Relaxed structures from a DFT study of these cases:
- a 2-atom Ru cluster on bare TiN(111), ending in Ti
- a single Ru adatom on bare TiN(111), ending in Ti
- a 3-atom Ru cluster on bare TiN(111), ending in Ti
- a 4-atom Ru cluster on bare TiN(111), ending in Ti
- a 5-atom Ru cluster on bare TiN(111), ending in Ti
- a 6-atom Ru cluster on bare TiN(111), ending in Ti

They can include metastable forms and reference structures, such as a clean host or a free molecule. Learned potentials proposed many of the starting structures, and made any amorphous part.

A slab (N36O12Ru5Ti48, net moment 1.3 μB), relaxed in PBEsol with the first 48 atoms held:
101
Lattice="10.3475 0 0 -5.1737 8.9612 0 0 0 26.7" pbc="T T F"
O 1.725 0 2
O 6.898 0 2
O -0.862 1.494 2
O 4.311 1.494 2
O 1.725 2.987 2
O 6.898 2.987 2
O -0.862 4.481 2
O 4.311 4.481 2
O -3.449 5.974 2
O 1.725 5.974 2
O -0.862 7.468 2
O 4.311 7.468 2
Ti 3.449 0 2.95
Ti 8.623 0 2.95
Ti 0.862 1.494 2.95
Ti 6.036 1.494 2.95
Ti -1.725 2.987 2.95
Ti 3.449 2.987 2.95
Ti 0.862 4.481 2.95
Ti 6.036 4.481 2.95
Ti -1.725 5.974 2.95
Ti 3.449 5.974 2.95
Ti -4.312 7.468 2.95
Ti 0.862 7.468 2.95
N 0 0 4.17
N 5.174 0 4.17
N 2.587 1.494 4.17
N 7.761 1.494 4.17
N 0 2.987 4.17
N 5.174 2.987 4.17
N -2.587 4.481 4.17
N 2.587 4.481 4.17
N 0 5.974 4.17
N 5.174 5.974 4.17
N -2.587 7.468 4.17
N 2.587 7.468 4.17
Ti 1.725 0 5.389
Ti 6.898 0 5.389
Ti -0.862 1.494 5.389
Ti 4.311 1.494 5.389
Ti 1.725 2.987 5.389
Ti 6.898 2.987 5.389
Ti -0.862 4.481 5.389
Ti 4.311 4.481 5.389
Ti -3.449 5.974 5.389
Ti 1.725 5.974 5.389
Ti -0.862 7.468 5.389
Ti 4.311 7.468 5.389
N 0.869 1.496 6.602
N 6.019 1.496 6.613
N -1.724 2.99 6.6
N 3.442 2.995 6.616
N 0.873 4.497 6.613
N 6.035 4.472 6.613
N -1.713 5.972 6.613
N 3.458 5.98 6.617
N -4.301 7.455 6.61
N 0.862 7.479 6.615
N -1.73 8.958 6.616
N 3.447 8.958 6.602
Ti 2.589 1.495 7.837
Ti 7.738 1.489 7.803
Ti 0.017 3.006 7.803
Ti -2.588 4.484 7.824
Ti 2.586 7.469 7.839
Ti -5.164 8.947 7.8
Ti 5.143 0.008 7.855
Ti 5.15 2.981 7.855
Ti 2.597 4.512 7.855
Ti 0.02 5.992 7.855
Ti 5.195 5.952 7.852
Ti -2.576 7.439 7.853
N 6.879 0.003 9.042
N -0.858 1.493 8.985
N 1.735 3.007 9.042
N 6.883 2.985 9.028
N -0.848 4.494 9.028
N 4.317 7.459 9.022
N -3.44 8.955 9.022
N 4.293 1.495 9.101
N 4.316 4.487 9.097
N -3.436 5.958 9.097
N 1.736 5.991 9.103
N -0.865 7.469 9.097
Ti -1.707 2.964 10.123
Ti 3.411 0.008 10.165
Ti 8.641 0.056 10.189
Ti 0.813 1.509 10.189
Ti 6.106 1.503 10.198
Ti 3.431 2.996 10.156
Ti 0.827 4.428 10.198
Ti 6.06 4.454 10.161
Ti -1.704 5.947 10.161
Ti 3.471 6.014 10.164
Ti -4.348 7.542 10.166
Ti 0.872 7.492 10.156
Ru -0.044 0.085 12.027
Ru 8.022 1.522 12.105
Ru -0.149 2.776 12.105
Ru 8.783 0.483 14.047
Ru 0.368 1.6 14.049

A slab (N36O12Ru5Ti48), relaxed in PBEsol with the first 48 atoms held:
101
Lattice="10.3475 0 0 -5.1737 8.9612 0 0 0 26.7" pbc="T T F"
O 1.725 0 2
O 6.898 0 2
O -0.862 1.494 2
O 4.311 1.494 2
O 1.725 2.987 2
O 6.898 2.987 2
O -0.862 4.481 2
O 4.311 4.481 2
O -3.449 5.974 2
O 1.725 5.974 2
O -0.862 7.468 2
O 4.311 7.468 2
Ti 3.449 0 2.95
Ti 8.623 0 2.95
Ti 0.862 1.494 2.95
Ti 6.036 1.494 2.95
Ti -1.725 2.987 2.95
Ti 3.449 2.987 2.95
Ti 0.862 4.481 2.95
Ti 6.036 4.481 2.95
Ti -1.725 5.974 2.95
Ti 3.449 5.974 2.95
Ti -4.312 7.468 2.95
Ti 0.862 7.468 2.95
N 0 0 4.17
N 5.174 0 4.17
N 2.587 1.494 4.17
N 7.761 1.494 4.17
N 0 2.987 4.17
N 5.174 2.987 4.17
N -2.587 4.481 4.17
N 2.587 4.481 4.17
N 0 5.974 4.17
N 5.174 5.974 4.17
N -2.587 7.468 4.17
N 2.587 7.468 4.17
Ti 1.725 0 5.389
Ti 6.898 0 5.389
Ti -0.862 1.494 5.389
Ti 4.311 1.494 5.389
Ti 1.725 2.987 5.389
Ti 6.898 2.987 5.389
Ti -0.862 4.481 5.389
Ti 4.311 4.481 5.389
Ti -3.449 5.974 5.389
Ti 1.725 5.974 5.389
Ti -0.862 7.468 5.389
Ti 4.311 7.468 5.389
N 3.44 0 6.613
N 8.631 0 6.588
N 0.876 1.508 6.598
N 6.019 1.484 6.609
N -1.718 2.996 6.597
N 3.448 2.996 6.613
N 0.867 4.502 6.611
N 6.04 4.459 6.611
N -1.726 5.966 6.613
N 3.456 5.966 6.597
N -4.298 7.453 6.598
N 0.845 7.477 6.609
Ti 0.049 0 7.773
Ti 2.588 1.513 7.837
Ti 7.749 1.506 7.774
Ti 0.018 3.021 7.814
Ti 2.587 4.5 7.843
Ti 7.761 4.462 7.843
Ti 5.192 5.941 7.814
Ti -2.586 7.448 7.837
Ti 2.575 7.455 7.775
Ti 5.13 0 7.87
Ti 5.162 2.956 7.859
Ti -0.012 6.006 7.859
N 1.746 0 9.039
N 6.879 0 8.998
N -0.851 1.507 8.968
N 6.895 2.985 9.043
N 1.721 5.977 9.044
N 4.323 7.454 8.968
N 4.297 1.494 9.118
N 1.738 3.004 9.056
N -0.859 4.495 9.06
N 4.315 4.466 9.06
N -3.436 5.957 9.056
N -0.876 7.467 9.118
Ti 3.416 0 10.142
Ti 8.638 0 10.092
Ti 0.779 1.506 10.207
Ti 6.173 1.501 10.201
Ti -1.677 2.92 10.211
Ti 3.446 3.005 10.161
Ti 0.827 4.408 10.206
Ti 6 4.552 10.205
Ti -1.728 5.957 10.161
Ti 3.497 6.042 10.211
Ti 1 7.46 10.201
Ti 5.953 7.455 10.208
Ru 10.062 0 11.985
Ru 7.754 1.393 11.99
Ru -0.108 2.75 11.991
Ru 5.063 6.214 11.992
Ru 2.581 7.574 11.989

A slab (N36O12Ru5Ti48), relaxed in PBEsol with the first 48 atoms held:
101
Lattice="10.3475 0 0 -5.1737 8.9612 0 0 0 26.7" pbc="T T F"
O 1.725 0 2
O 6.898 0 2
O -0.862 1.494 2
O 4.311 1.494 2
O 1.725 2.987 2
O 6.898 2.987 2
O -0.862 4.481 2
O 4.311 4.481 2
O -3.449 5.974 2
O 1.725 5.974 2
O -0.862 7.468 2
O 4.311 7.468 2
Ti 3.449 0 2.95
Ti 8.623 0 2.95
Ti 0.862 1.494 2.95
Ti 6.036 1.494 2.95
Ti -1.725 2.987 2.95
Ti 3.449 2.987 2.95
Ti 0.862 4.481 2.95
Ti 6.036 4.481 2.95
Ti -1.725 5.974 2.95
Ti 3.449 5.974 2.95
Ti -4.312 7.468 2.95
Ti 0.862 7.468 2.95
N 0 0 4.17
N 5.174 0 4.17
N 2.587 1.494 4.17
N 7.761 1.494 4.17
N 0 2.987 4.17
N 5.174 2.987 4.17
N -2.587 4.481 4.17
N 2.587 4.481 4.17
N 0 5.974 4.17
N 5.174 5.974 4.17
N -2.587 7.468 4.17
N 2.587 7.468 4.17
Ti 1.725 0 5.389
Ti 6.898 0 5.389
Ti -0.862 1.494 5.389
Ti 4.311 1.494 5.389
Ti 1.725 2.987 5.389
Ti 6.898 2.987 5.389
Ti -0.862 4.481 5.389
Ti 4.311 4.481 5.389
Ti -3.449 5.974 5.389
Ti 1.725 5.974 5.389
Ti -0.862 7.468 5.389
Ti 4.311 7.468 5.389
N 8.616 0.005 6.613
N 0.843 1.49 6.598
N 6.039 1.484 6.597
N 3.445 2.98 6.588
N 8.601 2.994 6.611
N 0.852 4.479 6.597
N 6.036 4.5 6.609
N -1.716 5.971 6.613
N 3.466 5.984 6.609
N -4.307 7.476 6.613
N 0.879 7.453 6.611
N -1.718 8.942 6.598
Ti 10.33 0.009 7.837
Ti 2.563 1.452 7.772
Ti 7.743 1.504 7.844
Ti -0.039 2.989 7.813
Ti 5.192 2.991 7.774
Ti 2.581 4.499 7.774
Ti 0.017 5.965 7.844
Ti -2.571 7.457 7.837
Ti 0.02 8.929 7.814
Ti 7.738 4.506 7.858
Ti 5.197 6.014 7.872
Ti 2.62 7.461 7.859
N 4.317 1.477 8.969
N 1.707 2.984 8.969
N 6.898 2.991 9.044
N 4.32 4.497 8.998
N 1.728 5.975 9.044
N -3.459 8.944 9.039
N 9.463 1.491 9.054
N -0.877 4.485 9.06
N -3.441 5.987 9.119
N -0.853 7.447 9.055
N 4.318 7.481 9.119
N 1.735 8.95 9.061
Ti 3.443 2.974 10.096
Ti -4.294 7.497 10.143
Ti 8.61 0.011 10.162
Ti 3.503 0.064 10.208
Ti 5.952 1.487 10.212
Ti 0.891 1.572 10.207
Ti -1.644 2.981 10.206
Ti 0.9 4.404 10.213
Ti 5.974 4.357 10.201
Ti 3.373 5.858 10.202
Ti -1.709 5.967 10.162
Ti 0.817 7.534 10.206
Ru 5.015 0.209 11.992
Ru 2.723 1.738 11.986
Ru 0.25 2.952 11.99
Ru 5.086 3.045 11.986
Ru 2.671 4.438 11.988

A slab (N36O12Ru5Ti48, net moment 3 μB), relaxed in PBEsol with the first 48 atoms held:
101
Lattice="10.3475 0 0 -5.1737 8.9612 0 0 0 26.7" pbc="T T F"
O 1.725 0 2
O 6.898 0 2
O -0.862 1.494 2
O 4.311 1.494 2
O 1.725 2.987 2
O 6.898 2.987 2
O -0.862 4.481 2
O 4.311 4.481 2
O -3.449 5.974 2
O 1.725 5.974 2
O -0.862 7.468 2
O 4.311 7.468 2
Ti 3.449 0 2.95
Ti 8.623 0 2.95
Ti 0.862 1.494 2.95
Ti 6.036 1.494 2.95
Ti -1.725 2.987 2.95
Ti 3.449 2.987 2.95
Ti 0.862 4.481 2.95
Ti 6.036 4.481 2.95
Ti -1.725 5.974 2.95
Ti 3.449 5.974 2.95
Ti -4.312 7.468 2.95
Ti 0.862 7.468 2.95
N 0 0 4.17
N 5.174 0 4.17
N 2.587 1.494 4.17
N 7.761 1.494 4.17
N 0 2.987 4.17
N 5.174 2.987 4.17
N -2.587 4.481 4.17
N 2.587 4.481 4.17
N 0 5.974 4.17
N 5.174 5.974 4.17
N -2.587 7.468 4.17
N 2.587 7.468 4.17
Ti 1.725 0 5.389
Ti 6.898 0 5.389
Ti -0.862 1.494 5.389
Ti 4.311 1.494 5.389
Ti 1.725 2.987 5.389
Ti 6.898 2.987 5.389
Ti -0.862 4.481 5.389
Ti 4.311 4.481 5.389
Ti -3.449 5.974 5.389
Ti 1.725 5.974 5.389
Ti -0.862 7.468 5.389
Ti 4.311 7.468 5.389
N 0.869 1.494 6.601
N 6.018 1.492 6.613
N -1.726 2.988 6.599
N 3.441 2.993 6.615
N 0.872 4.496 6.613
N 6.034 4.469 6.613
N -1.714 5.97 6.613
N 3.458 5.977 6.616
N -4.304 7.453 6.609
N 0.861 7.477 6.615
N -1.732 8.955 6.616
N 3.445 8.955 6.601
Ti 2.587 1.494 7.838
Ti 7.738 1.486 7.802
Ti 0.017 3.003 7.803
Ti -2.589 4.483 7.821
Ti 2.586 7.468 7.837
Ti -5.166 8.946 7.799
Ti 5.143 0.006 7.852
Ti 5.149 2.978 7.854
Ti 2.596 4.51 7.852
Ti 0.02 5.991 7.854
Ti 5.195 5.951 7.853
Ti -2.578 7.437 7.853
N 6.878 0 9.043
N -0.861 1.491 8.982
N 1.735 3.005 9.043
N 6.881 2.981 9.026
N -0.848 4.493 9.026
N 4.315 7.456 9.021
N -3.442 8.952 9.021
N 4.292 1.492 9.101
N 4.315 4.484 9.098
N -3.439 5.955 9.098
N 1.735 5.991 9.1
N -0.868 7.466 9.098
Ti -1.709 2.96 10.119
Ti 3.41 0.002 10.162
Ti 8.642 0.051 10.186
Ti 0.808 1.502 10.186
Ti 6.106 1.497 10.195
Ti 3.426 2.99 10.156
Ti 0.824 4.421 10.195
Ti 6.058 4.447 10.16
Ti -1.707 5.938 10.16
Ti 3.466 6.009 10.162
Ti -4.356 7.543 10.163
Ti 0.87 7.489 10.156
Ru -0.054 0.093 12.028
Ru 8.022 1.522 12.111
Ru -0.156 2.775 12.112
Ru 8.775 0.488 14.055
Ru 0.362 1.605 14.055

A slab (N36O12Ru5Ti48, net moment 0.3 μB), relaxed in r2SCAN+rVV10 with the first 48 atoms held:
101
Lattice="10.3475 0 0 -5.1737 8.9612 0 0 0 26.7" pbc="T T F"
O 1.725 0 2
O 6.898 0 2
O -0.862 1.494 2
O 4.311 1.494 2
O 1.725 2.987 2
O 6.898 2.987 2
O -0.862 4.481 2
O 4.311 4.481 2
O -3.449 5.974 2
O 1.725 5.974 2
O -0.862 7.468 2
O 4.311 7.468 2
Ti 3.449 0 2.95
Ti 8.623 0 2.95
Ti 0.862 1.494 2.95
Ti 6.036 1.494 2.95
Ti -1.725 2.987 2.95
Ti 3.449 2.987 2.95
Ti 0.862 4.481 2.95
Ti 6.036 4.481 2.95
Ti -1.725 5.974 2.95
Ti 3.449 5.974 2.95
Ti -4.312 7.468 2.95
Ti 0.862 7.468 2.95
N 0 0 4.17
N 5.174 0 4.17
N 2.587 1.494 4.17
N 7.761 1.494 4.17
N 0 2.987 4.17
N 5.174 2.987 4.17
N -2.587 4.481 4.17
N 2.587 4.481 4.17
N 0 5.974 4.17
N 5.174 5.974 4.17
N -2.587 7.468 4.17
N 2.587 7.468 4.17
Ti 1.725 0 5.389
Ti 6.898 0 5.389
Ti -0.862 1.494 5.389
Ti 4.311 1.494 5.389
Ti 1.725 2.987 5.389
Ti 6.898 2.987 5.389
Ti -0.862 4.481 5.389
Ti 4.311 4.481 5.389
Ti -3.449 5.974 5.389
Ti 1.725 5.974 5.389
Ti -0.862 7.468 5.389
Ti 4.311 7.468 5.389
N 8.617 0.006 6.626
N 0.846 1.49 6.612
N 6.037 1.484 6.61
N 3.444 2.978 6.605
N 8.603 2.993 6.621
N 0.854 4.477 6.61
N 6.035 4.497 6.623
N -1.717 5.973 6.626
N 3.464 5.981 6.623
N -4.306 7.477 6.628
N 0.877 7.454 6.622
N -1.719 8.945 6.611
Ti 2.563 1.452 7.797
Ti -0.036 2.986 7.837
Ti 5.186 2.993 7.8
Ti 2.585 4.494 7.8
Ti 0.017 8.929 7.838
Ti 10.332 0.008 7.864
Ti 7.743 1.504 7.862
Ti 7.742 4.504 7.876
Ti 0.018 5.964 7.862
Ti 5.196 6.013 7.892
Ti -2.572 7.458 7.864
Ti 2.617 7.463 7.876
N 4.316 1.48 9.01
N 1.71 2.984 9.01
N 4.318 4.493 9.032
N 9.465 1.493 9.078
N 6.89 2.994 9.064
N -0.878 4.481 9.077
N -3.441 5.987 9.123
N 1.735 5.971 9.064
N -0.852 7.45 9.079
N 4.318 7.482 9.123
N -3.457 8.949 9.062
N 1.732 8.947 9.077
Ti 8.611 0.006 10.215
Ti 3.44 2.97 10.191
Ti 5.989 4.371 10.246
Ti 3.378 5.879 10.246
Ti -1.714 5.966 10.215
Ti -4.295 7.497 10.205
Ti 3.5 0.056 10.277
Ti 5.973 1.477 10.263
Ti 0.886 1.565 10.277
Ti -1.659 2.982 10.254
Ti 0.879 4.418 10.264
Ti 0.825 7.522 10.254
Ru 5.073 0.199 12.033
Ru 2.695 1.685 12.032
Ru 0.216 2.998 12.032
Ru 5.102 3.05 12.054
Ru 2.673 4.452 12.054

A slab (N36O12Ru5Ti48), relaxed in RPBE with the first 48 atoms held:
101
Lattice="10.3475 0 0 -5.1737 8.9612 0 0 0 26.7" pbc="T T F"
O 1.725 0 2
O 6.898 0 2
O -0.862 1.494 2
O 4.311 1.494 2
O 1.725 2.987 2
O 6.898 2.987 2
O -0.862 4.481 2
O 4.311 4.481 2
O -3.449 5.974 2
O 1.725 5.974 2
O -0.862 7.468 2
O 4.311 7.468 2
Ti 3.449 0 2.95
Ti 8.623 0 2.95
Ti 0.862 1.494 2.95
Ti 6.036 1.494 2.95
Ti -1.725 2.987 2.95
Ti 3.449 2.987 2.95
Ti 0.862 4.481 2.95
Ti 6.036 4.481 2.95
Ti -1.725 5.974 2.95
Ti 3.449 5.974 2.95
Ti -4.312 7.468 2.95
Ti 0.862 7.468 2.95
N 0 0 4.17
N 5.174 0 4.17
N 2.587 1.494 4.17
N 7.761 1.494 4.17
N 0 2.987 4.17
N 5.174 2.987 4.17
N -2.587 4.481 4.17
N 2.587 4.481 4.17
N 0 5.974 4.17
N 5.174 5.974 4.17
N -2.587 7.468 4.17
N 2.587 7.468 4.17
Ti 1.725 0 5.389
Ti 6.898 0 5.389
Ti -0.862 1.494 5.389
Ti 4.311 1.494 5.389
Ti 1.725 2.987 5.389
Ti 6.898 2.987 5.389
Ti -0.862 4.481 5.389
Ti 4.311 4.481 5.389
Ti -3.449 5.974 5.389
Ti 1.725 5.974 5.389
Ti -0.862 7.468 5.389
Ti 4.311 7.468 5.389
N 0.847 1.491 6.647
N 6.036 1.486 6.645
N 3.444 2.979 6.639
N 0.856 4.478 6.645
N -1.719 8.946 6.647
N 8.617 0.007 6.66
N 8.604 2.994 6.657
N 6.035 4.497 6.656
N -1.716 5.972 6.66
N 3.464 5.981 6.656
N -4.307 7.476 6.66
N 0.878 7.455 6.657
Ti 10.331 0.008 7.916
Ti 2.564 1.455 7.863
Ti 7.743 1.506 7.915
Ti -0.036 2.989 7.897
Ti 5.187 2.991 7.862
Ti 2.583 4.494 7.862
Ti 7.738 4.51 7.933
Ti 0.02 5.965 7.915
Ti 5.197 6.015 7.944
Ti -2.572 7.457 7.917
Ti 2.624 7.463 7.933
Ti 0.019 8.931 7.898
N 4.316 1.48 9.093
N 1.711 2.984 9.093
N 6.892 2.992 9.142
N 4.319 4.493 9.108
N 1.732 5.971 9.143
N -3.458 8.946 9.143
N 9.462 1.492 9.155
N -0.877 4.484 9.156
N -3.44 5.991 9.208
N -0.852 7.447 9.156
N 4.321 7.484 9.208
N 1.735 8.95 9.157
Ti 8.606 0.011 10.311
Ti -1.667 2.98 10.346
Ti 3.44 2.97 10.288
Ti 5.989 4.379 10.339
Ti 3.385 5.883 10.34
Ti -1.707 5.965 10.311
Ti -4.296 7.495 10.288
Ti 0.827 7.514 10.347
Ti 3.497 0.048 10.367
Ti 5.967 1.485 10.374
Ti 0.88 1.559 10.366
Ti 0.891 4.417 10.375
Ru 5.074 0.129 12.171
Ru 2.707 1.709 12.174
Ru 0.153 2.963 12.17
Ru 5.158 3.072 12.179
Ru 2.66 4.513 12.18

A slab (N36O12Ru5Ti48, net moment 7.7 μB), relaxed in r2SCAN+rVV10 with the first 48 atoms held:
101
Lattice="10.3475 0 0 -5.1737 8.9612 0 0 0 26.7" pbc="T T F"
O 1.725 0 2
O 6.898 0 2
O -0.862 1.494 2
O 4.311 1.494 2
O 1.725 2.987 2
O 6.898 2.987 2
O -0.862 4.481 2
O 4.311 4.481 2
O -3.449 5.974 2
O 1.725 5.974 2
O -0.862 7.468 2
O 4.311 7.468 2
Ti 3.449 0 2.95
Ti 8.623 0 2.95
Ti 0.862 1.494 2.95
Ti 6.036 1.494 2.95
Ti -1.725 2.987 2.95
Ti 3.449 2.987 2.95
Ti 0.862 4.481 2.95
Ti 6.036 4.481 2.95
Ti -1.725 5.974 2.95
Ti 3.449 5.974 2.95
Ti -4.312 7.468 2.95
Ti 0.862 7.468 2.95
N 0 0 4.17
N 5.174 0 4.17
N 2.587 1.494 4.17
N 7.761 1.494 4.17
N 0 2.987 4.17
N 5.174 2.987 4.17
N -2.587 4.481 4.17
N 2.587 4.481 4.17
N 0 5.974 4.17
N 5.174 5.974 4.17
N -2.587 7.468 4.17
N 2.587 7.468 4.17
Ti 1.725 0 5.389
Ti 6.898 0 5.389
Ti -0.862 1.494 5.389
Ti 4.311 1.494 5.389
Ti 1.725 2.987 5.389
Ti 6.898 2.987 5.389
Ti -0.862 4.481 5.389
Ti 4.311 4.481 5.389
Ti -3.449 5.974 5.389
Ti 1.725 5.974 5.389
Ti -0.862 7.468 5.389
Ti 4.311 7.468 5.389
N 0.865 1.494 6.615
N 6.02 1.493 6.627
N -1.724 2.987 6.612
N 3.441 2.992 6.63
N 0.871 4.494 6.627
N 6.037 4.468 6.627
N -1.714 5.968 6.627
N 3.456 5.979 6.63
N -4.304 7.455 6.623
N 0.862 7.477 6.63
N -1.732 8.957 6.63
N 3.448 8.959 6.615
Ti 7.736 1.489 7.822
Ti 0.016 3.006 7.821
Ti -2.585 4.478 7.847
Ti -5.163 8.943 7.819
Ti 5.143 0.009 7.874
Ti 2.579 1.494 7.864
Ti 5.148 2.978 7.878
Ti 2.594 4.512 7.874
Ti 5.196 5.948 7.87
Ti 0.02 5.992 7.878
Ti -2.575 7.436 7.87
Ti 2.59 7.474 7.864
N -0.862 1.493 9.022
N 4.319 7.459 9.044
N -3.446 8.951 9.044
N 6.879 0 9.064
N 4.293 1.49 9.107
N 1.734 3.004 9.064
N 6.885 2.981 9.053
N -0.85 4.489 9.053
N 4.314 4.485 9.11
N -3.438 5.955 9.105
N 1.737 5.988 9.107
N -0.867 7.468 9.11
Ti 3.41 0.005 10.221
Ti 6.103 1.495 10.243
Ti -1.708 2.959 10.213
Ti 3.441 2.984 10.215
Ti 0.828 4.423 10.243
Ti 6.058 4.456 10.22
Ti -1.714 5.943 10.22
Ti 3.464 6.01 10.221
Ti -4.35 7.535 10.204
Ti 0.869 7.474 10.215
Ti 8.627 0.06 10.27
Ti 0.808 1.52 10.27
Ru -0.028 0.049 12.085
Ru 7.961 1.489 12.098
Ru -0.096 2.811 12.097
Ru 8.796 0.436 14.131
Ru 0.395 1.562 14.132

A slab (N36O12Ru5Ti48, net moment 4.7 μB), relaxed in RPBE with the first 48 atoms held:
101
Lattice="10.3475 0 0 -5.1737 8.9612 0 0 0 26.7" pbc="T T F"
O 1.725 0 2
O 6.898 0 2
O -0.862 1.494 2
O 4.311 1.494 2
O 1.725 2.987 2
O 6.898 2.987 2
O -0.862 4.481 2
O 4.311 4.481 2
O -3.449 5.974 2
O 1.725 5.974 2
O -0.862 7.468 2
O 4.311 7.468 2
Ti 3.449 0 2.95
Ti 8.623 0 2.95
Ti 0.862 1.494 2.95
Ti 6.036 1.494 2.95
Ti -1.725 2.987 2.95
Ti 3.449 2.987 2.95
Ti 0.862 4.481 2.95
Ti 6.036 4.481 2.95
Ti -1.725 5.974 2.95
Ti 3.449 5.974 2.95
Ti -4.312 7.468 2.95
Ti 0.862 7.468 2.95
N 0 0 4.17
N 5.174 0 4.17
N 2.587 1.494 4.17
N 7.761 1.494 4.17
N 0 2.987 4.17
N 5.174 2.987 4.17
N -2.587 4.481 4.17
N 2.587 4.481 4.17
N 0 5.974 4.17
N 5.174 5.974 4.17
N -2.587 7.468 4.17
N 2.587 7.468 4.17
Ti 1.725 0 5.389
Ti 6.898 0 5.389
Ti -0.862 1.494 5.389
Ti 4.311 1.494 5.389
Ti 1.725 2.987 5.389
Ti 6.898 2.987 5.389
Ti -0.862 4.481 5.389
Ti 4.311 4.481 5.389
Ti -3.449 5.974 5.389
Ti 1.725 5.974 5.389
Ti -0.862 7.468 5.389
Ti 4.311 7.468 5.389
N 0.866 1.494 6.649
N -1.724 2.986 6.647
N 3.447 8.958 6.649
N 6.022 1.493 6.66
N 3.442 2.991 6.663
N 0.87 4.492 6.66
N 6.035 4.47 6.66
N -1.715 5.97 6.66
N 3.456 5.978 6.664
N -4.305 7.456 6.657
N 0.862 7.476 6.663
N -1.731 8.957 6.664
Ti 5.145 0.007 7.929
Ti 2.584 1.495 7.917
Ti 7.74 1.487 7.888
Ti 0.016 3.002 7.888
Ti 5.151 2.978 7.931
Ti -2.587 4.481 7.899
Ti 2.595 4.509 7.929
Ti 0.019 5.99 7.931
Ti 5.195 5.952 7.93
Ti -2.578 7.438 7.93
Ti 2.587 7.47 7.917
Ti -5.165 8.946 7.884
N 6.878 0 9.148
N -0.861 1.491 9.1
N 1.735 3.005 9.149
N 6.88 2.982 9.132
N -0.849 4.494 9.132
N 4.316 7.455 9.127
N -3.44 8.951 9.127
N 4.292 1.493 9.191
N 4.315 4.483 9.192
N -3.437 5.954 9.188
N 1.735 5.991 9.191
N -0.866 7.466 9.192
Ti 3.417 0.004 10.312
Ti 8.642 0.046 10.35
Ti 0.813 1.5 10.35
Ti 6.093 1.497 10.341
Ti -1.712 2.965 10.279
Ti 3.431 2.988 10.306
Ti 0.831 4.433 10.341
Ti 6.057 4.454 10.31
Ti -1.712 5.942 10.31
Ti 3.462 6.004 10.312
Ti -4.348 7.531 10.308
Ti 0.87 7.484 10.307
Ru -0.039 0.067 12.227
Ru 7.994 1.518 12.307
Ru -0.138 2.797 12.307
Ru 8.758 0.482 14.309
Ru 0.376 1.617 14.309

A slab (N36O12Ru6Ti48), relaxed in PBEsol with the first 48 atoms held:
102
Lattice="10.3475 0 0 -5.1737 8.9612 0 0 0 26.7" pbc="T T F"
O 1.725 0 2
O 6.898 0 2
O -0.862 1.494 2
O 4.311 1.494 2
O 1.725 2.987 2
O 6.898 2.987 2
O -0.862 4.481 2
O 4.311 4.481 2
O -3.449 5.974 2
O 1.725 5.974 2
O -0.862 7.468 2
O 4.311 7.468 2
Ti 3.449 0 2.95
Ti 8.623 0 2.95
Ti 0.862 1.494 2.95
Ti 6.036 1.494 2.95
Ti -1.725 2.987 2.95
Ti 3.449 2.987 2.95
Ti 0.862 4.481 2.95
Ti 6.036 4.481 2.95
Ti -1.725 5.974 2.95
Ti 3.449 5.974 2.95
Ti -4.312 7.468 2.95
Ti 0.862 7.468 2.95
N 0 0 4.17
N 5.174 0 4.17
N 2.587 1.494 4.17
N 7.761 1.494 4.17
N 0 2.987 4.17
N 5.174 2.987 4.17
N -2.587 4.481 4.17
N 2.587 4.481 4.17
N 0 5.974 4.17
N 5.174 5.974 4.17
N -2.587 7.468 4.17
N 2.587 7.468 4.17
Ti 1.725 0 5.389
Ti 6.898 0 5.389
Ti -0.862 1.494 5.389
Ti 4.311 1.494 5.389
Ti 1.725 2.987 5.389
Ti 6.898 2.987 5.389
Ti -0.862 4.481 5.389
Ti 4.311 4.481 5.389
Ti -3.449 5.974 5.389
Ti 1.725 5.974 5.389
Ti -0.862 7.468 5.389
Ti 4.311 7.468 5.389
N 3.458 0.014 6.599
N 8.623 0 6.61
N 0.87 1.48 6.609
N 6.043 1.507 6.609
N -1.716 2.973 6.598
N 3.449 2.987 6.61
N 0.87 4.467 6.598
N 6.019 4.481 6.598
N -1.725 5.974 6.586
N 3.434 5.974 6.609
N 0.87 7.482 6.598
N 6.02 7.467 6.598
Ti 5.192 0.032 7.818
Ti 2.596 1.486 7.843
Ti 7.769 1.5 7.842
Ti 0.018 2.956 7.818
Ti 5.175 2.998 7.842
Ti 7.74 4.444 7.772
Ti 2.576 4.477 7.842
Ti 0.04 5.974 7.772
Ti 5.137 5.974 7.818
Ti -2.607 7.503 7.772
Ti 2.575 7.472 7.843
Ti 5.176 8.95 7.842
N 1.72 0.008 9.049
N 6.893 2.978 9.048
N -0.851 4.461 8.974
N 1.734 5.974 9.049
N 6.876 5.974 8.974
N -0.851 7.487 8.975
N 6.91 0.01 9.066
N 4.314 1.509 9.066
N 9.488 1.478 9.065
N 1.736 2.977 9.065
N 4.297 4.476 9.065
N 4.297 7.473 9.065
Ti -1.725 5.973 10.057
Ti 8.623 0 10.161
Ti 6.001 1.433 10.188
Ti 0.826 1.556 10.188
Ti 3.449 2.987 10.161
Ti -1.688 3.056 10.21
Ti 0.784 4.484 10.21
Ti 6.078 4.547 10.21
Ti 3.521 5.974 10.188
Ti -4.269 7.401 10.21
Ti 0.783 7.465 10.21
Ti -1.688 8.892 10.21
Ru -0.151 3.245 12.025
Ru -2.48 4.668 12.028
Ru -0.22 5.974 12.027
Ru 5.469 5.973 12.025
Ru -2.48 7.278 12.028
Ru -0.153 8.698 12.028
